Relaxed structures from a DFT study of ZrCl4 adsorbed on bare CoSi2(111), ending in a Si-Co-Si trilayer

They can include metastable forms and reference structures, such as a clean host or a free molecule. Learned potentials proposed many of the starting structures, and made any amorphous part.

A slab (Cl4Co27Si54Zr), relaxed in vdW-DF2 with the first 27 atoms held:
86
Lattice="11.6053 0 0 -5.8027 10.0505 0 0 0 29.8932" pbc="T T F"
Si 0 0 5.154
Si 3.869 0 5.154
Si 7.737 0 5.154
Si -1.934 3.35 5.154
Si 1.934 3.35 5.154
Si 5.802 3.35 5.154
Si -3.869 6.7 5.154
Si 0 6.7 5.154
Si 3.869 6.7 5.154
Co 0 2.234 5.944
Co 3.869 2.234 5.944
Co 7.737 2.234 5.944
Co -1.934 5.584 5.944
Co 1.934 5.584 5.944
Co 5.802 5.584 5.944
Co -3.869 8.934 5.944
Co 0 8.934 5.944
Co 3.869 8.934 5.944
Si 1.934 1.116 6.733
Si 5.802 1.116 6.733
Si 9.671 1.116 6.733
Si 0 4.466 6.733
Si 3.869 4.466 6.733
Si 7.737 4.466 6.733
Si -1.934 7.817 6.733
Si 1.934 7.817 6.733
Si 5.802 7.817 6.733
Si 0.04 2.233 8.294
Si 3.872 2.238 8.253
Si 7.705 2.233 8.293
Si -1.928 5.598 8.29
Si 1.939 5.562 8.285
Si 5.808 5.562 8.286
Si -3.849 8.938 8.278
Si -0.011 8.938 8.277
Si 3.873 8.929 8.294
Co 1.983 1.114 9.135
Co 5.763 1.115 9.133
Co 9.676 1.131 9.114
Co 3.874 4.443 9.106
Co 0.006 4.462 9.12
Co 7.744 4.463 9.12
Co 1.928 7.806 9.123
Co 5.82 7.806 9.125
Co -1.928 7.834 9.153
Si 0.015 0.006 9.816
Si 7.73 0.006 9.813
Si 3.873 6.683 9.847
Si 1.94 3.347 9.951
Si 5.811 3.347 9.95
Si -1.928 3.363 9.954
Si -3.847 6.686 9.951
Si -0.008 6.686 9.951
Si -1.927 10.042 10.016
Si 2.016 1.111 11.515
Si 5.747 1.109 11.511
Si 9.685 1.133 11.524
Si 3.882 4.447 11.465
Si 0.013 4.464 11.491
Si 7.75 4.463 11.492
Si 1.943 7.782 11.519
Si 5.821 7.785 11.522
Si -1.921 7.852 11.527
Co 0.043 0.003 12.124
Co 7.717 0 12.121
Co 3.88 6.674 12.176
Co -1.922 3.347 12.326
Co 1.957 3.34 12.307
Co 5.802 3.339 12.305
Co -3.846 6.703 12.311
Co 0.001 6.703 12.312
Co 3.88 0.006 12.623
Si 3.877 8.95 12.906
Si 0.008 2.241 12.982
Si 7.743 2.24 12.979
Si -1.927 5.561 13.037
Si 1.931 5.572 13.006
Si 5.82 5.57 13.005
Si -3.896 8.917 13.01
Si 0.043 8.917 13.01
Si 3.877 2.285 13.083
Cl 3.874 8.991 15.038
Zr -1.929 10.012 15.335
Cl 1.925 1.049 16.183
Cl 5.82 1.054 16.182
Cl -1.924 7.778 16.173
